Relaxed structures: amorphous SiO2/HfO2 with an oxide layer of 50% B and 50% W

Each slab has the added oxide between SiO2 below and HfO2 above. Learned potentials melted, quenched and relaxed it. DFT then relaxed only its middle, for up to 12 steps.

A slab (B4Hf24O114Si24W4), relaxed in r2SCAN:
170
Lattice="10.5 0 0 0 10.5 0 0 0 30" pbc="T T F"
O 4.976 3.59 5.423
O 7.311 4.863 5.475
O 5.118 6.359 5.484
O 6.064 8.851 5.536
O 5.819 0.955 5.625
O 8.697 2.614 5.73
O 8.28 0.032 5.756
O 0.345 1.408 5.802
O 3.318 1.573 5.902
Si 5.746 4.946 5.94
O 3.46 8.271 6.139
Si 4.845 2.131 6.175
O 9.864 5.05 6.233
Si 5.002 7.804 6.213
Si 6.719 10.214 6.16
Si 9.296 1.217 6.306
Si 8.514 4.124 6.287
Si 1.825 1.175 6.48
O 1.703 10.051 6.485
O 1.164 7.209 6.691
Si 2.095 8.552 6.965
Si 0.31 5.913 7.265
O 5.679 4.941 7.573
O 5.481 2.404 7.685
O 1.847 2.175 7.768
O 7.958 3.794 7.784
O 5.318 7.782 7.813
O 6.62 9.999 7.798
O 9.252 0.925 7.935
O 1.253 4.799 7.997
Si 6.4 3.652 8.256
O 9.771 6.56 8.29
O 2.117 8.838 8.564
Si 1.799 3.466 8.746
Si 5.643 9.071 8.747
O 8.858 8.914 8.964
O 4.357 10.012 9.065
Si 8.829 0.032 9.227
Si 9.242 7.445 9.508
O 3.127 3.979 9.568
O 6.418 3.702 9.83
Si 3.01 9.514 9.787
O 7.536 0.685 10.004
O 0.965 2.749 10.002
O 7.984 6.692 10.217
O 6.19 8.627 10.15
O 9.989 0.13 10.358
O 2.154 0.248 10.358
O 10.39 7.533 10.663
Si 1.615 1.623 11.028
O 3.716 8.635 10.999
Si 3.254 3.879 11.209
Si 6.257 3.786 11.413
Si 7.098 0.829 11.58
Si 5.317 8.775 11.594
O 2.921 2.359 11.654
O 4.735 4.235 11.715
Si 7.473 6.512 11.744
Si 9.938 0.18 11.979
O 6.58 2.317 11.969
O 2.189 4.869 11.967
O 7.218 4.937 12.033
O 5.959 10.266 11.958
O 6.075 7.311 12.114
O 0.594 1.28 12.257
Si 10.213 7.674 12.267
O 8.455 0.6 12.458
O 8.749 7.015 12.668
O 10.268 9.239 12.655
O 0.943 6.959 13.028
Si 1.996 5.753 13.287
O 3.488 6.284 13.604
O 4.714 8.836 13.579
W 4.848 7.251 14.354
O 1.5 4.987 14.593
O 6.51 6.553 14.606
O 1.447 0.036 14.734
O 8.697 8.225 15.157
O 7.643 4.102 15.386
O 10.028 5.618 15.735
Hf 8.149 6.13 15.744
O 4.919 3.587 15.763
B 0.864 5.328 15.759
O 4.357 7.551 15.949
O 9.533 0.247 16.061
W 0.877 0.163 16.317
W 6.392 3.637 16.598
W 8.781 9.039 16.698
O 4.792 10.213 16.774
O 1.553 5.378 16.923
O 7.057 9.691 16.859
O 1.417 1.75 16.957
O 6.846 1.956 17.113
O 2.508 9.683 17.111
O 6.81 5.49 17.216
O 0.19 8.953 17.183
B 3.627 10.439 17.398
O 8.512 7.44 17.544
B 5.954 10.207 17.466
O 3.54 0.791 18.459
O 5.692 3.736 18.704
O 3.026 7.14 18.716
O 5.967 0.039 18.811
O 8.676 0.252 18.781
O 3.042 3.684 18.766
O 8.198 3.608 18.899
O 0.495 3.664 18.893
Hf 1.797 5.356 18.854
O 0.466 7.051 18.904
Hf 1.648 8.684 18.862
O 0.954 0.17 19.047
Hf 1.828 2.075 19.034
Hf 7.311 1.728 19.15
Hf 6.969 5.283 19.212
O 6.17 7.317 19.309
B 6.804 8.278 20.095
Hf 4.456 0.285 20.312
Hf 9.889 0.278 20.346
Hf 4.357 3.679 20.32
Hf 4.276 7.187 20.32
O 8.132 8.402 20.254
O 3.282 9.07 20.258
Hf 9.662 3.692 20.373
O 3.265 5.441 20.533
O 8.511 5.526 20.456
Hf 9.746 7.11 20.455
O 3.259 1.908 20.622
O 5.846 1.874 20.719
O 8.6 1.899 20.72
O 0.578 1.969 20.8
O 5.74 5.306 20.828
O 0.403 8.879 20.764
O 0.514 5.394 20.854
O 5.849 8.953 20.868
O 4.622 0.172 22.489
O 9.87 0.171 22.488
O 4.622 3.663 22.497
O 9.873 3.659 22.496
O 4.625 7.156 22.492
O 9.872 7.161 22.492
O 1.895 0.162 22.685
O 7.144 0.157 22.689
O 1.897 3.661 22.695
O 7.148 3.658 22.686
O 1.895 7.158 22.689
O 7.146 7.154 22.692
Hf 0.779 1.911 22.98
Hf 6.029 1.908 22.978
Hf 0.781 5.407 22.983
Hf 6.029 5.404 22.983
Hf 0.782 8.911 22.976
Hf 6.035 8.906 22.979
Hf 3.366 0.163 24.073
Hf 8.617 0.16 24.074
Hf 3.366 3.659 24.083
Hf 8.612 3.655 24.078
Hf 3.367 7.158 24.074
Hf 8.617 7.155 24.077
O 4.659 8.912 24.445
O 9.909 8.912 24.445
O 2.213 1.908 24.507
O 4.655 1.911 24.451
O 7.462 1.908 24.503
O 9.904 1.907 24.453
O 2.216 5.412 24.509
O 4.657 5.41 24.455
O 7.465 5.403 24.508
O 9.905 5.41 24.452
O 2.22 8.911 24.497
O 7.47 8.906 24.504

A slab (B4Hf24O114Si24W4), relaxed in r2SCAN:
170
Lattice="10.5 0 0 0 10.5 0 0 0 31" pbc="T T F"
O 4.485 0.013 5.452
O 4.401 7.62 5.514
O 4.502 2.638 5.998
O 2.312 8.982 6.092
Si 3.951 9.093 6.051
O 3.802 5.15 6.194
Si 5.057 1.201 6.449
O 6.688 1.162 6.614
O 2.048 3.235 6.826
Si 3.596 3.694 6.842
Si 4.222 6.594 6.795
O 0.42 6.954 7.229
Si 1.615 8.083 7.301
O 8.996 0.065 7.501
O 10.227 4.294 7.451
O 5.656 6.439 7.537
O 4.698 9.013 7.514
O 8.428 6.353 7.727
O 2.917 7.122 7.71
Si 7.608 0.792 7.93
Si 0.862 3.185 7.926
O 4.47 0.941 7.966
Si 9.959 5.845 7.968
O 0.477 1.61 8.109
O 0.916 9.347 8.102
Si 10.395 0.1 8.363
O 4.059 3.789 8.39
Si 6.963 6.134 8.43
O 6.933 4.547 8.72
Si 5.059 10.08 8.662
O 8.03 2.126 8.801
O 6.671 10.283 8.829
O 1.39 3.783 9.353
Si 7.201 3.232 9.609
O 10.364 5.881 9.562
O 6.916 7.198 9.661
Si 4.342 3.122 9.841
O 5.818 2.485 9.913
O 9.945 10.458 9.928
O 4.201 9.989 10.036
O 3.373 1.975 10.416
Si 0.831 4.862 10.38
O 4.416 4.36 10.894
Si 3.316 0.468 11.027
O 7.918 3.697 10.979
O 1.734 0.161 11.062
O 2.135 5.495 11.083
Si 6.663 7.447 11.238
Si 0.184 10.312 11.356
O 5.106 7.789 11.505
O 0.032 4.113 11.564
O 6.992 6.03 11.909
Si 3.331 4.848 11.97
O 2.524 7.974 11.975
O 7.556 8.574 11.962
O 0.125 8.829 12
Si 7.542 4.599 12.256
O 3.87 0.296 12.543
O 9.887 0.692 12.486
Si 3.96 7.577 12.609
O 0.21 6.419 12.715
Si 1.091 7.786 12.733
O 2.896 3.585 12.884
O 6.336 3.841 13.038
Si 10.302 4.886 12.97
O 3.9 5.993 12.955
B 7.356 9.163 13.212
O 8.742 4.725 13.32
O 6.328 10.036 13.378
O 1.344 1.617 13.748
O 4.244 8.481 13.95
Si 10.372 0.985 14.017
Si 1.88 3.1 14.051
O 0.683 4.2 14.113
O 8.2 8.828 14.24
O 5.03 1.793 14.322
O 1.563 7.885 14.282
W 4.593 10.287 14.266
W 5.768 3.333 14.681
O 9.532 2.031 14.896
O 10.424 10.102 14.928
O 6.188 6.507 15.061
O 3.167 0.253 15.298
O 4.535 4.403 15.252
B 1.07 7.094 15.299
O 2.526 3.055 15.518
O 10.256 7.404 15.638
O 1.831 6.103 15.824
O 5.565 10.301 15.828
O 7.078 3.161 15.855
W 9.215 8.991 15.877
O 8.272 0.17 16.326
Hf 8.757 2.182 16.734
O 7.55 8.192 16.726
Hf 2.88 4.747 16.79
W 6.209 6.675 16.753
Hf 2.965 1.471 17.067
O 7.514 5.47 17.234
O 4.657 5.79 17.254
O 5.167 8.29 17.382
Hf 6.621 10.009 17.509
O 9.841 9.067 17.563
O 4.527 2.482 17.695
O 1.857 2.983 17.796
O 9.342 4.117 17.913
B 8.672 5.324 18.015
O 10.021 1.583 18.128
O 7.347 1.6 18.171
O 2.519 0.148 18.386
O 1.889 5.317 18.412
B 4.878 7.744 18.639
O 9.054 6.367 18.764
O 5.397 10.48 19.04
Hf 0.623 3.659 19.221
O 5.948 7.127 19.198
O 3.679 7.842 19.24
O 7.822 9.532 19.24
Hf 5.762 2.456 19.346
O 1.087 8.13 19.292
Hf 9.632 8.148 19.466
Hf 8.906 0.93 19.674
O 6.336 4.197 19.946
Hf 2.585 9.521 20
Hf 2.317 6.379 20.085
O 3.879 5.11 20.518
O 0.58 5.327 20.524
O 9.905 2.436 20.559
O 9.88 9.912 20.642
O 7.075 1.36 20.69
O 1.907 3.097 20.743
Hf 6.279 9.745 20.776
Hf 5.776 6.02 20.978
O 4.662 2.28 21.113
O 1.83 0.326 21.321
O 2.118 7.865 21.425
O 4.291 9.849 21.399
O 6.907 7.957 21.478
O 9.654 7.355 21.551
Hf 3.38 3.765 22.049
Hf 0.715 2.022 22.107
O 4.566 6.794 22.345
Hf 0.297 5.625 22.534
O 6.955 5.564 22.548
Hf 0.228 9.007 22.474
Hf 6.062 2.052 22.587
O 6.881 10.457 22.628
O 2.337 5.327 22.773
Hf 3.24 0.236 23.008
O 10.43 3.661 23.054
Hf 8.102 7.28 23.089
O 10.389 0.493 23.151
O 2.488 2.165 23.18
O 7.91 2.368 23.346
O 5.122 3.788 23.282
O 1.955 9.291 23.311
O 0.868 7.202 23.559
Hf 2.959 7.36 23.563
O 9.045 8.959 23.707
O 4.956 0.979 23.832
O 9.166 5.702 23.796
Hf 5.996 9.544 24.245
Hf 8.678 0.617 24.266
Hf 5.764 5.502 24.305
O 4.076 9.093 24.264
O 6.562 7.572 24.416
Hf 8.802 3.744 24.48
O 4.01 6.233 24.807
O 7.148 4.503 25.279
O 9.401 2.089 25.385
O 7.236 10.425 25.436

A slab (B4Hf24O114Si24W4), relaxed in r2SCAN:
170
Lattice="10.5 0 0 0 10.5 0 0 0 30" pbc="T T F"
O 0.985 2.749 5.444
O 1.237 5.369 5.57
O 4.037 5.784 5.641
O 2.121 0.061 5.817
O 10.129 0.573 5.818
O 2.299 7.861 5.795
O 9.185 4.072 6.026
Si 0.334 4.105 6.141
O 6.572 4.59 6.129
Si 2.515 6.272 6.118
O 8.583 8.67 6.123
Si 1.067 1.28 6.153
O 7.373 2.01 6.205
O 6.233 7.219 6.189
Si 5.492 5.781 6.455
Si 7.741 3.559 6.657
Si 1.964 9.177 6.692
Si 9.562 9.841 6.731
O 6.373 9.893 6.662
Si 7.108 8.425 6.822
Si 7.122 0.737 7.221
O 0.416 9.106 7.242
O 8.574 0.166 7.748
O 1.441 1.63 7.721
O 0.587 4.054 7.741
O 2.531 6.176 7.736
O 5.068 5.57 8.015
O 2.905 9.26 8.018
O 7.752 3.458 8.313
O 3.155 3.699 8.286
O 7.347 8.009 8.381
O 6.284 1.317 8.477
Si 1.657 3.068 8.458
Si 3.575 5.255 8.57
Si 6.872 2.591 9.317
Si 2.621 8.994 9.626
Si 7.853 8.421 9.823
O 9.454 8.62 9.797
O 1.421 2.848 10.032
O 5.609 3.39 9.956
O 1.403 7.951 10.069
O 3.276 5.524 10.171
O 2.154 10.433 10.24
O 7.232 9.804 10.346
O 7.933 2.387 10.543
O 3.955 8.547 10.499
O 7.429 7.152 10.716
Si 0.021 8.227 10.936
O 5.666 1.144 11.225
Si 5.272 2.689 11.396
Si 2.091 2.727 11.495
O 3.698 2.628 11.567
O 8.453 4.785 11.59
Si 6.683 10.496 11.688
Si 2.975 5.392 11.767
Si 1.719 10.4 11.818
Si 7.932 3.293 11.909
Si 8.19 6.353 11.895
O 9.705 7.101 11.852
O 0.391 9.468 11.936
Si 4.251 8.839 12.114
O 1.913 4.186 12.183
O 1.479 1.441 12.258
O 6.37 3.301 12.449
O 5.694 9.475 12.409
O 4.438 5.177 12.479
O 2.073 6.555 12.503
O 2.947 9.683 12.595
O 7.87 0.41 12.684
O 8.905 2.547 12.957
O 6.971 6.347 13.028
O 4.452 7.552 13.063
B 8.872 1.193 13.21
Si 5.365 6.248 13.339
O 9.963 5.577 13.946
O 9.83 0.674 14.012
W 1.049 6.197 14.097
O 8.9 8.709 14.557
O 4.011 0.098 14.765
O 0.914 7.748 14.822
O 5.255 5.916 14.935
O 1.87 5.127 15.362
W 9.808 9.858 15.42
O 1.276 10.377 15.548
W 3.018 10.328 16.112
O 8.541 0.446 16.209
B 1.915 4.436 16.576
O 7.719 5.253 16.729
Hf 5.82 5.868 16.768
O 3.503 8.695 16.75
O 10.08 8.918 17.009
O 3.171 4.176 17.055
O 3.498 1.19 17.207
O 0.789 4.057 17.243
O 7.257 7.421 17.197
B 8.196 6.375 17.333
B 8.264 0.87 17.525
O 7.501 2.258 17.489
O 5.605 4.327 18.237
O 7.482 0.019 18.32
O 9.454 1.21 18.34
O 9.183 6.45 18.288
O 5.004 6.867 18.405
Hf 3.557 2.849 18.525
O 1.792 9.656 18.529
O 1.776 7.007 18.642
Hf 10.476 2.963 18.745
O 5.12 9.498 18.687
O 1.754 2.064 18.79
Hf 0.143 8.363 18.827
Hf 3.398 8.405 18.834
O 5.339 1.956 18.921
Hf 6.88 8.569 18.938
W 6.909 3.086 18.962
O 8.643 3.902 18.957
O 8.78 8.761 19.436
O 3.432 4.539 19.861
Hf 8.784 0.2 20.148
O 0.218 4.521 20.09
Hf 8.855 5.602 20.15
Hf 5.181 5.703 20.101
Hf 5.135 0.351 20.205
Hf 1.744 0.512 20.154
Hf 1.794 5.761 20.186
O 7.271 1.961 20.425
O 6.86 4.531 20.381
O 6.947 7.023 20.392
O 0.149 9.786 20.394
O 3.413 9.757 20.45
O 3.507 1.811 20.588
O 10.446 1.832 20.6
O 10.488 6.98 20.588
O 3.561 7.056 20.59
O 6.854 9.847 20.653
O 1.748 0.699 22.243
O 5.256 0.702 22.24
O 8.758 0.701 22.236
O 1.745 5.95 22.244
O 5.255 5.955 22.24
O 8.752 5.955 22.247
O 1.75 3.223 22.442
O 5.253 3.226 22.433
O 8.751 3.229 22.434
O 1.76 8.476 22.439
O 5.26 8.479 22.431
O 8.763 8.476 22.439
Hf -0.001 2.108 22.726
Hf 3.503 2.111 22.728
Hf 7.004 2.111 22.722
Hf 0.009 7.359 22.733
Hf 3.509 7.362 22.726
Hf 7.009 7.362 22.727
Hf 1.751 4.694 23.828
Hf 5.254 4.696 23.822
Hf 8.752 4.695 23.828
Hf 1.76 9.944 23.828
Hf 5.262 9.944 23.823
Hf 8.762 9.947 23.823
O 0.004 0.733 24.197
O 3.506 0.735 24.196
O 7.013 0.735 24.191
O 0.003 5.984 24.205
O 3.502 5.986 24.194
O 7 5.987 24.2
O 3.505 3.546 24.253
O 7.001 3.545 24.25
O 10.497 3.542 24.255
O 0.014 8.791 24.26
O 3.515 8.794 24.254
O 7.009 8.795 24.252

A slab (B4Hf24O114Si24W4), relaxed in r2SCAN:
170
Lattice="10.5 0 0 0 10.5 0 0 0 30" pbc="T T F"
O 5.09 1.649 5.374
O 2.459 2.173 5.39
O 3.092 10.142 5.357
O 7.808 2.2 5.639
O 2.63 7.328 5.664
Si 3.602 1.123 5.859
O 6.095 4.151 5.901
O 10.441 2.784 5.954
O 2.141 4.635 6.047
O 9.418 0.23 6.117
Si 6.279 2.517 6.091
O 0.182 6.115 6.109
Si 3.26 8.761 6.207
Si 1.507 3.139 6.286
Si 9.194 1.832 6.416
Si 1.749 6.162 6.44
O 4.846 8.746 6.431
O 8.343 5.433 6.546
O 9.32 8.074 6.674
O 6.265 6.781 6.846
Si 6.777 5.261 6.891
Si 9.443 6.507 7.045
O 7.219 9.412 6.969
Si 8.832 9.543 7.07
Si 6.088 8.315 7.337
O 3.617 1.126 7.49
O 6.202 2.205 7.69
O 2.619 8.9 7.685
O 1.699 2.822 7.881
O 8.988 1.961 8.04
O 1.749 6.509 8.047
O 6.53 4.688 8.391
Si 3.077 2.262 8.517
O 4.138 3.494 8.618
O 9.324 9.931 8.569
O 9.465 6.393 8.677
Si 5.746 3.326 8.768
Si 2.61 7.685 8.759
O 5.972 8.357 8.969
O 3.969 6.852 9.073
Si 9.124 0.872 9.281
O 2.794 1.667 9.957
Si 5.189 7.385 9.965
O 10.432 1.112 10.208
Si 9.208 6.678 10.228
O 2.351 8.397 10.227
O 7.883 0.726 10.337
O 6.053 2.944 10.287
O 7.947 7.664 10.582
O 5.872 6.098 10.659
O 10.49 7.299 10.963
O 8.512 5.43 11.105
O 4.782 8.369 11.151
Si 7.234 6.416 11.45
Si 2.957 1.481 11.542
Si 3.306 8.891 11.494
O 3.43 10.466 11.736
Si 0.18 0.729 11.774
Si 5.688 2.85 11.85
Si 7.75 0.634 11.969
O 0.574 9.658 12.003
O 4.104 2.494 12.082
O 1.472 1.622 12.228
Si 0.052 8.157 12.349
O 9.259 0.976 12.541
O 6.641 1.692 12.462
O 6.112 4.195 12.646
O 7.209 9.73 12.593
O 6.984 6.998 12.949
O 3.047 8.265 12.972
O 9.218 8.276 13.212
O 0.924 7.24 13.347
Si 7.651 8.425 13.437
B 2.277 7.348 13.627
O 2.786 6.513 14.516
Hf 6.34 4.342 14.604
O 4.214 3.84 14.875
O 7.365 8.571 15.034
O 3.275 1.681 15.3
O 8.16 4.726 15.26
O 6.454 2.457 15.487
B 3.348 3.005 15.512
O 5.546 5.917 15.451
Hf 3.707 5.611 15.93
B 2.625 0.873 16.25
O 0.573 8.986 16.359
O 2.599 3.739 16.465
O 7.666 0.073 16.604
O 3.212 10.261 16.713
O 1.455 1.368 16.77
O 10.38 6.391 16.777
W 7.249 8.614 16.923
W 6.866 1.63 17.034
Hf 8.76 5.125 17.036
O 7.657 6.882 17.088
O 5.521 8.732 17.2
O 2.593 6.839 17.331
O 8.041 3.072 17.367
W 0.92 7.723 17.441
O 5.272 1.273 17.639
O 4.49 5.17 17.899
Hf 1.393 2.882 17.958
O 10.247 3.989 17.963
Hf 4.015 9.605 18.405
O 7.918 8.926 18.624
O 2.113 8.909 18.817
O 10.415 7.872 18.99
O 7.456 1.474 19.066
O 0.004 1.662 19.112
O 7.971 4.89 19.072
O 2.099 4.849 19.232
O 4.296 7.648 19.185
O 2.684 1.822 19.296
Hf 8.896 2.956 19.337
W 3.697 5.976 19.261
O 5.027 10.318 19.925
B 3.443 2.46 20.314
O 4.766 2.509 20.441
Hf 8.733 8.537 20.442
O 4.871 5.34 20.47
Hf 1.315 8.47 20.646
Hf 6.277 1.094 20.655
Hf 1.063 1.198 20.745
Hf 6.836 5.063 20.706
O 10.278 3.556 20.785
Hf 0.781 5.234 20.835
O 10.335 9.882 20.786
O 2.449 6.669 21
O 7.586 3.183 21.099
O 7.688 6.795 21.139
O 10.313 6.944 21.105
O 2.505 2.959 21.222
O 7.695 10.111 21.2
O 2.362 10.205 21.174
O 1.251 1.432 22.824
O 6.501 1.427 22.836
O 1.247 4.928 22.825
O 6.496 4.922 22.838
O 1.249 8.43 22.826
O 6.498 8.418 22.838
O 3.78 1.427 23.02
O 9.029 1.425 23.03
O 3.776 4.931 23.022
O 9.023 4.922 23.038
O 3.778 8.43 23.022
O 9.027 8.425 23.033
Hf 2.663 3.178 23.303
Hf 7.912 3.172 23.325
Hf 2.662 6.679 23.306
Hf 7.912 6.673 23.324
Hf 2.663 10.179 23.306
Hf 7.915 10.175 23.32
Hf 0.004 1.426 24.415
Hf 5.247 1.425 24.417
Hf 0.004 4.923 24.417
Hf 5.245 4.927 24.419
Hf 0.002 8.425 24.416
Hf 5.245 8.426 24.419
O 1.299 3.179 24.782
O 4.1 3.178 24.833
O 6.542 3.173 24.797
O 9.357 3.172 24.85
O 1.298 6.677 24.783
O 4.1 6.68 24.838
O 6.543 6.671 24.797
O 9.358 6.677 24.846
O 1.297 10.181 24.781
O 4.099 10.177 24.841
O 6.542 10.175 24.787
O 9.356 10.177 24.846

A slab (B4Hf24O114Si24W4), relaxed in r2SCAN:
170
Lattice="10.5 0 0 0 10.5 0 0 0 30" pbc="T T F"
O 4.387 8.602 5.386
O 2.157 7.042 5.526
O 7.006 9.18 5.551
O 1.742 9.541 5.604
O 4.971 0.527 5.796
O 9.665 8.575 5.813
Si 2.89 8.423 5.961
Si 5.517 9.542 6.102
O 5.868 2.868 6.24
O 10.315 5.756 6.205
O 10.125 0.453 6.333
O 2.182 4.626 6.265
O 7.888 6.806 6.309
O 8.047 4.34 6.41
Si 8.16 8.385 6.384
Si 0.329 9.527 6.423
O 3.144 2.26 6.548
Si 1.388 6 6.503
Si 4.702 1.822 6.707
O 0.4 2.81 6.724
Si 8.85 5.644 6.874
Si 1.938 3.24 7.028
Si 7.188 3.207 7.132
Si 9.874 1.693 7.305
O 8.286 2.009 7.288
O 3.113 8.473 7.578
O 5.635 9.435 7.716
O 1.496 6.551 8.034
O 8.072 8.752 7.979
O 0.643 9.047 7.961
O 4.987 1.571 8.3
O 8.966 5.626 8.498
Si 1.843 8.073 8.502
O 1.97 3.516 8.613
O 6.578 3.609 8.602
O 10.328 1.296 8.79
Si 6.776 9.222 8.843
Si 5.461 2.717 9.395
O 4.128 3.55 9.746
O 5.916 8.315 9.934
O 7.449 10.333 9.881
Si 2.599 3.098 9.999
Si 9.28 6.005 10.039
O 2.301 8.133 10.003
Si 0.573 1.164 10.191
O 2.175 1.529 10.204
O 10.182 7.367 10.265
O 7.832 6.36 10.644
O 0.367 10.133 10.632
O 9.857 4.705 10.835
O 5.891 2.334 10.924
O 10.371 2.356 11.005
O 2.046 3.948 11.249
Si 10.382 8.701 11.235
B 9.87 3.511 11.521
Si 5.503 8.401 11.521
Si 7.744 10.17 11.502
Si 2.567 7.848 11.565
O 8.906 9.04 11.813
O 2.918 6.312 11.87
O 3.932 8.672 11.872
O 6.781 4.475 12.117
Si 7.171 6.024 12.059
O 8.177 1.043 12.212
O 5.893 6.99 12.236
O 1.134 8.287 12.238
O 6.373 9.608 12.165
Si 5.701 3.285 12.265
Si 2.872 4.779 12.352
O 4.294 4.062 12.482
O 9.344 3.359 12.785
O 8.299 6.307 13.218
Si 9.094 1.807 13.326
O 10.458 0.982 13.567
O 5.916 2.414 13.593
O 2.071 4.76 13.769
O 2.509 1.572 14.771
O 8.353 1.929 14.765
O 2.443 7.155 14.864
O 7.433 4.48 14.962
W 8.437 5.922 15.036
O 10.397 6.077 15.008
Hf 0.785 0.452 15.256
B 2.831 8.441 15.319
O 1.808 9.314 15.267
Hf 6.589 2.48 15.405
W 1.621 5.589 15.389
O 7.514 7.217 15.646
B 3.387 1.635 15.732
O 3.73 5.162 15.846
O 4.077 8.688 15.785
O 4.355 2.638 15.918
O 1.05 3.829 16.062
O 9.627 10.384 16.209
O 6.276 0.631 16.289
O 3.387 0.716 16.814
O 6.174 4.01 16.971
O 8.912 5.387 17.004
O 1.048 1.638 17.061
B 0.884 3.018 17.134
W 4.451 4.228 17.141
O 1.773 6.059 17.153
Hf 4.917 9.814 17.221
Hf 8.153 0.193 17.418
O 7.954 2.065 18.023
O 6.673 9.378 18.115
O 3.644 3.033 18.42
O 0.765 3.425 18.424
O 3.765 8.312 18.53
Hf 2.505 1.346 18.633
O 4.33 5.362 18.637
W 8.467 5.711 18.707
O 0.69 7.917 18.669
Hf 2.334 6.911 18.904
O 7.684 7.247 18.911
O 4.273 0.349 19.053
O 9.222 10.023 19.06
O 7.351 4.494 19.298
O 9.913 5.577 19.779
O 1.81 0.006 19.864
Hf 7.459 2.415 19.924
Hf 7.435 9.112 20.112
Hf 0.239 9.162 20.07
O 7.045 0.541 20.18
O 2.181 5.301 20.191
Hf 0.511 3.969 20.303
Hf 3.867 4.04 20.27
Hf 3.854 9.324 20.288
O 2.284 2.732 20.621
O 9.322 2.807 20.693
O 5.556 2.982 20.659
O 2.27 8.063 20.732
O 5.601 8.378 20.716
O 9.149 8.195 20.843
O 0.433 4.093 22.392
O 3.933 4.093 22.394
O 7.435 4.09 22.393
O 0.441 9.344 22.388
O 3.94 9.339 22.389
O 7.435 9.342 22.391
O 0.434 1.567 22.586
O 3.937 1.565 22.58
O 7.432 1.565 22.584
O 0.43 6.816 22.587
O 3.934 6.814 22.59
O 7.438 6.812 22.581
Hf 2.185 2.683 22.872
Hf 5.683 2.684 22.875
Hf 9.182 2.682 22.875
Hf 2.183 7.93 22.872
Hf 5.687 7.93 22.873
Hf 9.184 7.932 22.872
Hf 0.436 0.095 23.973
Hf 3.937 0.095 23.971
Hf 7.433 0.097 23.975
Hf 0.429 5.345 23.978
Hf 3.931 5.344 23.98
Hf 7.434 5.346 23.977
O 2.182 4.049 24.348
O 5.681 4.052 24.349
O 9.182 4.052 24.348
O 2.189 9.299 24.343
O 5.688 9.302 24.346
O 9.188 9.305 24.34
O 2.188 1.241 24.396
O 5.682 1.246 24.402
O 9.182 1.245 24.402
O 2.178 6.491 24.402
O 5.687 6.494 24.4
O 9.18 6.497 24.407
